Relaxed structures from a DFT study of interstitial O near the interface of amorphous Al2O3 on amorphous InGaZnO4

They can include metastable forms and reference structures, such as a clean host or a free molecule. Learned potentials proposed many of the starting structures, and made any amorphous part.

A periodic cell (Al52Ga20In20O159Zn20), relaxed in HSE06:
271
Lattice="11 0 0 0 11 0 0 0 25.6374" pbc="T T T"
O 7.593 9.464 0.227
O 0.281 9.91 0.235
Ga 8.32 3.768 0.302
In 2.602 3.955 0.483
Zn 6.925 0.232 0.632
Zn 3.562 0.545 0.667
O 5.713 7.195 0.655
Ga 5.701 5.31 1.074
O 8.987 5.34 1.09
In 10.962 6.135 1.145
In 3.586 7.513 1.076
O 1.399 7.71 1.119
In 9.426 9.075 1.05
O 5.85 3.228 1.168
O 3.849 5.395 1.29
O 3.066 2.212 1.625
O 9.11 2.687 1.59
Zn 0.017 2.884 1.611
O 3.369 9.801 1.572
O 0.419 0.958 1.73
Zn 1.491 9.647 1.817
O 0.93 4.477 2.185
O 5.836 0.29 2.305
O 9.693 7.537 2.527
O 8.853 10.562 2.482
Ga 5.849 2.108 2.56
O 6.386 5.556 2.868
Zn 8.457 5.816 2.948
Ga 10.413 0.287 3.099
O 4.294 7.692 3.087
Ga 2.864 2.007 3.42
In 4.314 9.869 3.449
Zn 8.886 2.853 3.497
O 0.456 9.721 3.494
O 1.116 6.719 3.729
O 7.205 2.051 3.794
O 4.619 2.658 3.861
Ga 10.797 7.975 3.946
Zn 5 4.666 3.975
Ga 1.377 4.869 3.956
O 2.935 0.327 4.096
In 7.42 10.904 4.099
O 9.322 4.538 4.254
Zn 2.925 7.116 4.337
In 6.027 7.317 4.295
O 6.084 9.364 4.346
O 1.674 2.992 4.37
O 10.144 1.451 4.492
O 3.223 5.165 4.574
O 7.923 6.889 4.978
Zn 1.666 10.161 5.03
O 3.043 8.836 5.185
Ga 5.656 2.381 5.5
O 8.787 10.086 5.495
O 6.146 4.175 5.551
Zn 0.113 2.94 5.655
O 10.69 8.122 5.746
O 6.484 0.822 5.842
O 0.846 4.878 5.864
In 8.263 5.004 5.936
O 5.051 6.812 6.126
In 2.749 3.984 6.347
In 9.796 0.523 6.53
In 8.697 8.237 6.547
O 4.072 2.261 6.556
Zn 0.312 6.517 6.699
O 0.857 10.71 6.729
O 9.733 2.576 7.041
In 3.945 8.294 7
Zn 2.694 0.879 7.149
O 1.467 2.479 7.2
Zn 5.613 5.302 7.337
O 9.428 6.297 7.322
O 4.162 10.386 7.386
O 1.801 7.652 7.614
O 6.963 8.783 7.613
In 6.36 10.831 7.596
O 7.478 4.46 7.769
Ga 0.794 9.229 7.858
O 3.936 4.449 7.981
O 8.373 0.437 8.122
O 6.054 1.964 8.541
In 8.079 2.579 8.491
Ga 4.359 2.684 8.498
O 10.097 8.941 8.532
In 0.234 2.908 8.839
Zn 8.691 5.478 8.978
O 4.345 8.41 9.14
O 3.317 1.111 9.186
O 5.85 6.014 9.221
O 1.927 9.696 9.332
Ga 3.826 10.212 9.278
In 6.453 7.959 9.473
O 10.784 0.989 9.576
O 9.488 3.789 9.625
Zn 2.202 7.576 9.595
O 5.83 10.702 9.795
O 1.668 3.827 10.005
Ga 9.989 7.913 10.111
In 9.032 10.922 10.075
Zn 1.476 0.378 10.18
O 8.344 7.002 10.191
O 6.934 9.891 10.289
O 4.533 3.355 10.359
Ga 4.664 5.25 10.38
O 0.457 6.884 10.379
Zn 6.003 1.657 10.605
O 7.97 1.691 10.576
O 3.198 6.422 10.748
Ga 2.847 2.931 11.167
O 9.776 9.372 11.273
In 1.21 5.29 11.588
O 2.081 1.359 11.68
In 9.191 2.893 11.735
O 3.367 9.412 11.808
O 5.42 5.906 11.996
Zn 7.51 6.296 12.009
Ga 4.205 7.517 11.991
O 5.79 8.461 12.204
O 5.216 1.228 12.301
O 10.943 3.711 12.276
O 8.095 4.539 12.418
O 2.883 4.218 12.45
Zn 5.042 10.324 12.474
O 10.08 1.114 12.795
Ga 0.903 1.269 13.078
Ga 9.78 8.929 13.078
O 8.28 7.766 13.218
Ga 2.284 9.148 13.315
Zn 4.347 4.871 13.444
O 0.537 8.293 13.398
O 3.209 7.38 13.51
O 0.671 5.606 13.643
Ga 5.929 2.023 13.759
O 7.775 2.199 13.835
Ga 6.683 8.46 13.855
O 1.51 10.76 13.938
O 5.863 3.834 14.04
Al 0.068 4.019 14.069
Al 7.74 4.067 14.081
O 6.299 10.233 14.157
O 1.02 2.551 14.336
Al 0.677 6.998 14.62
O 9.482 9.939 14.571
In 9.285 1.063 14.805
O 9.444 3.872 14.849
O 7.447 5.59 15.061
O 3.116 9.254 15.107
O 4.12 5.716 15.334
Al 3.629 7.526 15.332
O 5.739 7.619 15.293
O 5.328 1.466 15.45
O 10.208 7.239 15.556
Al 1.943 10.444 15.675
O 1.968 6.798 15.763
Al 6.204 10.954 15.752
O 3.075 3.423 15.857
Al 5.814 5.72 15.86
Al 8.661 6.488 16.035
Al 9.835 8.97 16.013
Al 1.405 2.539 16.091
O 0.671 4.283 16.104
Al 2.443 5.069 16.096
O 7.854 0.32 16.275
O 2.234 1.011 16.328
O 10.521 1.897 16.444
O 8.206 8.238 16.373
O 0.452 9.667 16.389
Al 4.593 2.788 16.454
Al 9.825 3.596 16.667
O 5.737 4.13 16.806
O 5.543 9.757 16.847
Al 6.529 8.221 16.968
O 8.941 5.171 17.207
O 8.075 2.842 17.251
O 3.947 7.674 17.304
O 6.654 6.393 17.405
Al 7.286 4.362 17.631
O 2.718 10.17 17.701
Al 7.914 1.191 17.807
O 2.519 5.228 17.867
Al 4.179 9.315 17.859
O 4.281 1.957 17.962
O 1.532 2.594 18.074
Al 0.969 9.592 18.104
Al 2.626 1.064 18.16
Al 2.727 6.89 18.347
O 10.323 3.531 18.504
Al 1.153 4.323 18.644
O 1.373 7.961 18.586
O 10.2 9.111 18.617
O 6.492 0.566 18.66
Al 10.896 1.815 18.673
O 6.758 8.504 18.742
O 0.872 0.223 18.846
O 9.335 0.848 18.785
O 0.124 5.763 18.919
Al 9.465 5.061 19.228
Al 7.217 6.793 19.173
O 7.477 4.753 19.349
Al 10.696 7.455 19.306
O 8.951 6.841 19.361
Al 5.115 1.524 19.488
O 4.554 9.357 19.639
Al 9.487 10.331 19.677
Al 6.385 9.984 19.8
O 3.333 0.889 19.902
O 3.474 6.751 19.95
O 1.892 4.257 20.348
O 5.962 6.399 20.373
O 0.463 1.932 20.465
O 5.991 2.814 20.468
O 7.995 10.201 20.518
Al 0.982 0.214 20.733
Al 4.856 7.777 20.745
Al 6.164 4.633 20.799
O 5.57 0.366 20.888
O 2.064 9.764 20.863
O 9.782 4.709 20.955
O 0.11 7.485 21.031
Al 3.755 10.472 20.952
Al 2.962 5.488 21.06
O 10.444 10.402 21.107
Al 1.321 3.016 21.481
O 6.207 8.8 21.462
O 4.386 4.585 21.645
Al 6.608 1.671 21.82
Al 0.069 5.785 21.817
Al 1.669 8.18 21.782
O 3.625 8.255 22.011
Al 7.6 9.629 22.138
O 1.839 6.292 22.156
O 8.272 2.352 22.255
O 7.197 4.861 22.313
Al 8.88 4.205 22.397
O 1.009 0.481 22.546
O 2.706 2.463 22.507
O 0.463 3.993 22.64
O 3.871 10.938 22.758
Al 4.159 3.374 22.915
Al 10.617 10.251 22.883
O 6.998 0.113 23.008
O 9.065 9.083 22.991
O 5.621 2.403 23.128
O 9.797 5.942 23.095
Al 2.479 0.862 23.311
O 0.774 8.867 23.283
O 5.048 6.461 23.615
Al 4.159 7.923 23.637
Al 6.593 5.767 23.717
Al 5.358 10.839 23.723
Al 9.293 7.469 23.758
Al 8.712 1.73 23.87
O 10 0.534 24.187
O 9.328 3.547 24.201
O 7.597 7.17 24.192
O 5.377 9.138 24.248
Al 0.115 3.927 24.326
O 4.078 3.486 24.679
O 2.843 8.05 24.768
O 2.155 0.529 24.966
Al 5.728 2.651 25.018
Al 1.057 8.398 25.012
O 6.712 4.621 25.107
O 5.203 0.818 25.209
O 7.512 1.962 25.175
O 1.011 5.125 25.224
O 10.28 7.665 25.224
Al 6.567 8.22 25.194
O 0.59 2.564 25.326
Al 0.449 0.739 25.496

A periodic cell (Al52Ga20In20O159Zn20), relaxed in HSE06:
271
Lattice="11 0 0 0 11 0 0 0 25.6374" pbc="T T T"
O 7.584 9.465 0.221
O 0.25 9.902 0.232
Ga 8.296 3.743 0.299
In 2.585 3.962 0.494
Zn 6.887 0.218 0.633
O 5.696 7.2 0.625
Zn 3.53 0.542 0.653
Ga 5.694 5.321 1.063
O 8.992 5.319 1.052
In 10.96 6.127 1.122
In 3.581 7.529 1.062
O 1.389 7.706 1.097
In 9.407 9.068 1.064
O 5.847 3.22 1.168
O 3.842 5.407 1.282
O 3.059 2.208 1.616
O 9.075 2.68 1.613
Zn 10.987 2.88 1.615
O 3.345 9.802 1.568
O 0.383 0.95 1.725
Zn 1.47 9.639 1.81
O 0.928 4.472 2.162
O 5.798 0.28 2.291
O 9.683 7.512 2.513
O 8.834 10.534 2.528
Ga 5.834 2.09 2.553
O 6.412 5.58 2.838
Zn 8.465 5.783 2.909
Ga 10.401 0.278 3.11
O 4.346 7.717 3.06
Ga 2.882 2.016 3.418
In 4.32 9.889 3.438
Zn 8.87 2.84 3.527
O 0.443 9.708 3.484
O 1.131 6.721 3.677
O 7.181 2.022 3.81
O 4.635 2.665 3.864
Ga 1.395 4.88 3.938
Ga 10.789 7.951 3.935
Zn 5.046 4.675 3.963
O 2.941 0.343 4.11
O 9.322 4.544 4.242
In 7.455 10.904 4.193
O 1.677 3.013 4.329
Zn 2.945 7.118 4.266
In 6.065 7.35 4.288
O 6.072 9.409 4.404
O 10.141 1.448 4.502
O 3.258 5.178 4.533
O 7.935 6.932 5.022
Zn 1.657 10.152 5.014
O 3.033 8.828 5.125
Ga 5.756 2.402 5.484
O 6.221 4.206 5.5
Zn 0.157 2.958 5.625
O 8.818 10.098 5.58
O 10.683 8.099 5.723
O 0.895 4.917 5.855
In 8.282 5.031 5.938
O 6.651 0.902 5.976
O 5.086 6.838 6.105
In 2.835 4.035 6.327
In 9.865 0.541 6.586
O 4.187 2.322 6.553
In 8.738 8.246 6.616
Zn 0.338 6.546 6.715
O 0.91 10.728 6.714
In 3.922 8.303 6.939
O 9.77 2.631 7.024
Zn 2.791 0.935 7.078
O 1.541 2.55 7.134
O 4.221 10.393 7.297
Zn 5.662 5.408 7.366
O 9.441 6.297 7.353
O 1.798 7.693 7.614
In 6.439 10.822 7.691
O 7.455 4.447 7.766
O 7.099 8.815 7.813
Ga 0.883 9.309 7.927
O 4.019 4.498 7.967
O 8.494 0.436 8.225
In 8.12 2.575 8.474
Ga 4.46 2.731 8.521
O 10.191 9.003 8.591
O 6.123 1.905 8.654
In 0.289 3.066 8.735
Zn 8.543 5.567 8.984
O 4.247 8.333 9.037
O 3.384 1.195 9.066
Ga 3.931 10.229 9.186
O 0.045 1.077 9.294
O 5.971 6.133 9.259
O 2.028 9.792 9.357
O 9.487 3.857 9.588
Zn 2.296 7.591 9.587
In 6.345 8.163 9.655
O 5.738 10.398 9.802
O 1.642 3.932 10.031
In 9.475 0.032 10.097
Zn 1.708 0.588 10.062
O 8.358 7.07 10.231
Ga 10.023 7.933 10.154
O 4.561 3.479 10.346
Ga 4.77 5.331 10.367
O 0.525 6.941 10.418
Zn 6.186 1.265 10.548
O 8.129 1.619 10.6
O 3.262 6.422 10.77
Ga 2.918 3.101 11.138
O 9.717 9.36 11.285
O 2.33 1.455 11.643
In 9.179 3.077 11.602
In 1.193 5.35 11.647
O 3.424 9.351 11.857
O 10.5 0.957 12.043
O 5.47 5.936 12.047
Zn 7.613 6.406 12.029
Ga 4.259 7.517 12
O 5.935 8.477 11.986
O 5.35 1.197 12.246
O 10.938 3.681 12.327
Zn 5.036 10.322 12.399
O 2.827 4.249 12.548
O 8.127 4.623 12.451
Ga 1.147 1.303 13
O 9.859 0.226 13.091
Ga 9.81 9.2 13.205
O 8.345 7.86 13.274
Ga 2.31 9.098 13.327
Zn 4.393 4.868 13.422
O 3.262 7.351 13.514
O 0.529 8.37 13.487
Ga 6.031 1.989 13.714
O 0.543 5.651 13.657
O 7.893 2.187 13.831
Ga 6.717 8.459 13.829
O 1.63 10.786 13.88
O 5.908 3.794 13.997
Al 0.026 4.026 14.124
Al 7.758 4.071 14.09
O 6.233 10.194 14.12
O 0.788 2.407 14.358
Al 0.621 7.032 14.669
O 9.412 3.907 14.922
O 9.391 9.85 14.916
In 9.25 0.982 15.008
O 7.435 5.582 15.079
O 3.136 9.231 15.115
O 4.118 5.679 15.339
Al 3.638 7.499 15.33
O 5.732 7.598 15.259
O 5.284 1.44 15.367
Al 1.961 10.432 15.628
O 1.974 6.769 15.735
O 10.24 7.197 15.729
Al 6.117 10.916 15.72
O 3.038 3.378 15.802
Al 5.802 5.689 15.859
O 0.673 4.25 16.035
Al 8.668 6.451 16.047
Al 1.371 2.511 16.09
Al 2.44 5.043 16.069
O 7.709 0.357 16.319
O 2.207 0.988 16.32
Al 9.85 8.895 16.324
Al 4.566 2.746 16.403
O 0.547 9.617 16.377
O 10.482 1.887 16.544
O 8.173 8.127 16.484
Al 9.753 3.584 16.716
O 5.715 4.073 16.767
O 5.522 9.717 16.838
Al 6.488 8.166 16.974
O 8.034 2.834 17.313
O 8.885 5.153 17.256
O 3.923 7.656 17.308
O 6.544 6.332 17.444
Al 7.218 4.358 17.658
O 2.759 10.19 17.744
O 2.483 5.202 17.846
Al 7.823 1.187 17.857
O 4.269 1.936 17.934
Al 4.186 9.287 17.881
Al 2.621 1.061 18.149
O 1.514 2.579 18.058
Al 1.043 9.59 18.073
Al 2.7 6.863 18.338
O 10.128 9.083 18.425
O 10.309 3.526 18.515
Al 10.854 1.788 18.631
O 1.35 7.955 18.592
O 6.426 0.532 18.701
Al 1.129 4.301 18.651
O 0.828 0.192 18.822
O 9.284 0.816 18.769
O 6.683 8.469 18.756
O 0.096 5.75 18.895
Al 9.427 5.058 19.224
Al 7.173 6.769 19.188
Al 10.671 7.431 19.271
O 7.435 4.749 19.374
O 8.917 6.844 19.364
Al 5.069 1.514 19.498
Al 9.457 10.283 19.616
O 4.522 9.344 19.663
Al 6.344 9.957 19.822
O 3.303 0.899 19.904
O 3.442 6.727 19.944
O 1.861 4.237 20.344
O 0.429 1.91 20.434
O 5.928 6.386 20.405
O 5.955 2.803 20.463
O 7.979 10.15 20.492
Al 0.947 0.193 20.702
Al 6.128 4.622 20.818
Al 4.824 7.763 20.753
O 2.044 9.757 20.844
O 5.53 0.356 20.913
O 9.75 4.708 20.946
O 0.082 7.484 20.995
O 10.43 10.33 21.043
Al 3.725 10.473 20.955
Al 2.93 5.47 21.062
Al 1.277 2.99 21.47
O 6.176 8.796 21.471
O 4.347 4.563 21.651
Al 6.578 1.665 21.818
Al 0.033 5.782 21.804
Al 1.643 8.17 21.765
O 3.587 8.238 22.006
O 1.796 6.281 22.141
Al 7.58 9.618 22.13
O 8.243 2.341 22.239
O 7.171 4.844 22.32
Al 8.857 4.193 22.394
O 0.962 0.465 22.512
O 2.662 2.446 22.507
O 0.417 3.97 22.625
Al 10.584 10.229 22.848
O 3.827 10.923 22.761
Al 4.118 3.352 22.92
O 6.987 0.109 23
O 9.047 9.072 22.974
O 5.587 2.385 23.126
O 9.773 5.939 23.084
Al 2.427 0.841 23.299
O 0.748 8.857 23.264
O 5.026 6.461 23.594
Al 4.142 7.926 23.63
Al 6.569 5.765 23.715
Al 5.332 10.846 23.706
Al 9.274 7.463 23.755
Al 8.681 1.712 23.854
O 9.97 0.516 24.162
O 9.297 3.534 24.188
O 7.576 7.17 24.178
O 5.362 9.143 24.233
Al 0.087 3.91 24.318
O 4.053 3.477 24.681
O 2.826 8.064 24.755
O 2.111 0.517 24.955
Al 5.703 2.646 25.02
Al 1.036 8.399 25
O 6.687 4.62 25.104
O 5.177 0.812 25.2
O 7.49 1.954 25.168
O 1.002 5.108 25.199
O 10.262 7.662 25.215
Al 6.556 8.229 25.177
O 0.539 2.548 25.324
Al 0.407 0.729 25.493

A periodic cell (Al52Ga20In20O159Zn20, charge -1, net moment 1 μB), relaxed in HSE06:
271
Lattice="11 0 0 0 11 0 0 0 25.6374" pbc="T T T"
O 7.579 9.462 0.212
O 0.274 9.905 0.21
Ga 8.308 3.763 0.3
In 2.58 3.954 0.472
O 5.701 7.185 0.634
Zn 6.92 0.228 0.659
Zn 3.557 0.556 0.683
In 9.412 9.078 1.038
Ga 5.683 5.302 1.069
O 8.966 5.341 1.081
In 3.576 7.517 1.065
O 1.388 7.709 1.107
O 5.83 3.226 1.165
In 10.945 6.136 1.152
O 3.83 5.398 1.262
O 3.045 2.224 1.63
O 9.098 2.695 1.593
Zn 0.007 2.883 1.613
O 3.343 9.803 1.567
O 0.388 0.952 1.708
Zn 1.466 9.648 1.812
O 0.917 4.483 2.173
O 5.789 0.297 2.299
O 8.805 10.571 2.449
O 9.662 7.54 2.512
Ga 5.821 2.113 2.567
O 6.372 5.557 2.853
Zn 8.437 5.814 2.949
Ga 10.368 0.287 3.073
O 4.283 7.692 3.065
Ga 2.84 2.036 3.432
Zn 8.866 2.863 3.505
O 0.416 9.727 3.475
In 4.267 9.877 3.456
O 1.077 6.73 3.693
O 7.193 2.035 3.781
O 4.601 2.666 3.87
Ga 10.753 7.983 3.943
Zn 5.005 4.672 3.998
Ga 1.36 4.885 3.952
O 2.889 0.348 4.085
In 7.375 10.909 4.116
O 9.311 4.551 4.256
Zn 2.891 7.122 4.291
In 6.01 7.322 4.279
O 6.041 9.369 4.34
O 1.627 3.019 4.351
O 10.124 1.462 4.456
O 3.214 5.182 4.554
O 7.894 6.896 4.981
Zn 1.617 10.187 5.032
O 2.992 8.848 5.12
Ga 5.643 2.4 5.526
O 6.178 4.178 5.527
O 8.759 10.09 5.464
Zn 0.096 3.009 5.657
O 10.622 8.14 5.73
O 6.446 0.826 5.87
O 0.857 4.949 5.865
In 8.245 5.001 5.953
O 5.032 6.835 6.107
In 2.762 4.08 6.385
In 9.754 0.572 6.467
O 4.064 2.352 6.568
In 8.636 8.259 6.564
Zn 0.28 6.577 6.715
O 0.807 10.759 6.712
In 3.908 8.338 6.939
O 9.673 2.645 6.97
Zn 2.663 0.974 7.128
O 1.435 2.576 7.172
O 9.392 6.323 7.321
O 4.073 10.444 7.29
Zn 5.64 5.45 7.422
O 1.751 7.722 7.589
O 6.941 8.827 7.682
In 6.325 10.865 7.672
O 7.422 4.493 7.798
Ga 0.798 9.313 7.899
O 3.986 4.533 7.994
O 8.393 0.47 8.077
In 8.074 2.594 8.487
Ga 4.376 2.748 8.537
O 6.052 1.945 8.566
O 10.115 9.012 8.599
In 0.25 3.001 8.837
Zn 8.626 5.534 8.992
O 4.206 8.384 9.035
O 3.237 1.251 9.118
Ga 3.807 10.282 9.178
O 5.928 6.188 9.305
O 1.934 9.799 9.34
O 10.86 1.082 9.569
O 9.472 3.814 9.591
Zn 2.301 7.617 9.565
In 6.358 8.219 9.641
O 5.557 10.544 9.774
O 1.709 3.876 9.997
In 9.228 10.881 9.971
Zn 1.548 0.486 10.195
Ga 10.06 7.913 10.161
O 8.454 6.982 10.263
O 4.559 3.441 10.359
Ga 4.752 5.309 10.4
O 0.562 6.906 10.358
Zn 6.092 1.339 10.542
O 8.034 1.622 10.528
O 7.627 9.664 10.56
O 3.245 6.424 10.772
Ga 2.898 2.984 11.156
O 10.06 9.379 11.325
In 1.277 5.338 11.58
O 2.148 1.413 11.73
In 9.189 2.865 11.678
O 3.329 9.362 11.877
Zn 7.588 6.273 11.969
Ga 4.195 7.508 12.027
O 5.464 5.914 12.059
O 5.792 8.473 12.071
O 10.942 3.741 12.162
O 5.244 1.229 12.261
O 8.132 4.508 12.428
Zn 5.003 10.329 12.358
O 2.88 4.227 12.487
O 10.14 1.186 12.841
Ga 0.967 1.299 13.123
Ga 9.823 8.918 13.08
O 8.297 7.775 13.198
Zn 4.368 4.877 13.446
Ga 2.267 9.119 13.367
O 0.561 8.254 13.495
O 3.234 7.33 13.554
Ga 5.941 2.019 13.726
O 0.67 5.569 13.682
Ga 6.68 8.455 13.769
O 7.787 2.187 13.856
Al 0.006 3.988 13.909
O 1.514 10.767 13.97
O 5.877 3.825 14.052
Al 7.761 4.048 14.085
O 6.269 10.208 14.101
O 1.03 2.636 14.361
O 9.499 9.922 14.572
Al 0.68 6.943 14.685
In 9.299 1.042 14.806
O 9.492 3.878 14.855
O 7.475 5.566 15.064
O 3.094 9.222 15.14
O 5.756 7.607 15.248
O 5.327 1.445 15.417
O 4.143 5.692 15.373
Al 3.65 7.5 15.351
O 10.212 7.202 15.611
Al 1.938 10.43 15.702
Al 6.2 10.927 15.697
Al 5.842 5.685 15.847
O 1.988 6.754 15.808
O 3.082 3.397 15.883
Al 9.839 8.947 16.012
Al 1.397 2.533 16.128
Al 8.651 6.47 16.076
Al 2.502 5.047 16.151
O 7.844 0.282 16.254
O 2.231 1.001 16.338
O 10.531 1.876 16.423
Al 4.607 2.752 16.448
O 0.715 4.262 16.419
O 8.212 8.23 16.381
O 0.446 9.654 16.412
Al 9.851 3.571 16.685
O 5.752 4.096 16.807
O 5.541 9.751 16.819
Al 6.525 8.214 16.938
O 8.081 2.79 17.236
O 8.93 5.126 17.222
O 3.976 7.671 17.311
O 6.667 6.387 17.38
Al 7.295 4.299 17.635
O 2.717 10.156 17.712
Al 7.917 1.142 17.792
O 2.61 5.216 17.916
Al 4.192 9.316 17.855
O 4.294 1.917 17.957
O 1.533 2.533 18.13
Al 0.967 9.568 18.123
Al 2.63 1.041 18.175
Al 2.754 6.887 18.354
O 10.286 3.478 18.54
Al 1.125 4.319 18.499
O 1.383 7.936 18.588
O 10.203 9.077 18.631
O 6.498 0.533 18.665
Al 10.898 1.79 18.73
O 6.75 8.491 18.724
O 9.337 0.807 18.779
O 0.862 0.186 18.881
O 0.1 5.744 18.866
Al 9.46 5.031 19.225
Al 7.208 6.777 19.152
O 7.461 4.721 19.344
Al 10.693 7.42 19.293
O 8.938 6.814 19.358
Al 5.119 1.492 19.49
O 4.56 9.344 19.639
Al 9.492 10.299 19.684
Al 6.389 9.962 19.797
O 3.346 0.86 19.91
O 3.474 6.762 19.969
O 1.843 4.268 20.313
O 5.958 6.382 20.357
O 0.442 1.893 20.511
O 5.984 2.791 20.464
O 7.997 10.173 20.52
Al 4.859 7.761 20.75
Al 0.973 0.18 20.76
Al 6.154 4.615 20.784
O 5.579 0.342 20.895
O 2.058 9.738 20.864
O 9.775 4.696 20.956
Al 2.943 5.465 21.028
O 0.113 7.447 21.016
Al 3.752 10.438 20.964
O 10.433 10.372 21.124
Al 1.314 3.029 21.452
O 6.213 8.775 21.463
O 4.37 4.562 21.619
Al 6.6 1.655 21.819
Al 0.076 5.759 21.814
Al 1.666 8.153 21.776
O 3.631 8.276 22.009
Al 7.595 9.617 22.142
O 1.852 6.279 22.155
O 8.26 2.341 22.251
O 7.184 4.849 22.303
Al 8.866 4.195 22.391
O 2.69 2.451 22.487
O 1.01 0.426 22.572
O 0.469 3.992 22.636
O 3.869 10.937 22.764
Al 4.144 3.36 22.9
Al 10.607 10.224 22.898
O 6.998 0.104 23.015
O 9.055 9.068 23.002
O 5.609 2.392 23.123
O 9.797 5.927 23.093
Al 2.475 0.859 23.314
O 0.755 8.824 23.276
O 5.038 6.454 23.584
Al 4.155 7.919 23.63
Al 6.579 5.756 23.706
Al 5.354 10.837 23.73
Al 9.288 7.45 23.758
Al 8.697 1.721 23.868
O 9.986 0.528 24.186
O 9.315 3.541 24.191
O 7.587 7.154 24.184
O 5.372 9.131 24.242
Al 0.1 3.933 24.319
O 4.059 3.476 24.665
O 2.837 8.047 24.758
O 2.155 0.546 24.973
Al 5.715 2.648 25.015
Al 1.047 8.381 25.007
O 6.692 4.608 25.095
O 5.196 0.816 25.213
O 7.502 1.961 25.176
O 0.992 5.133 25.217
O 10.264 7.656 25.227
Al 6.563 8.212 25.184
O 0.577 2.57 25.317
Al 0.441 0.741 25.485
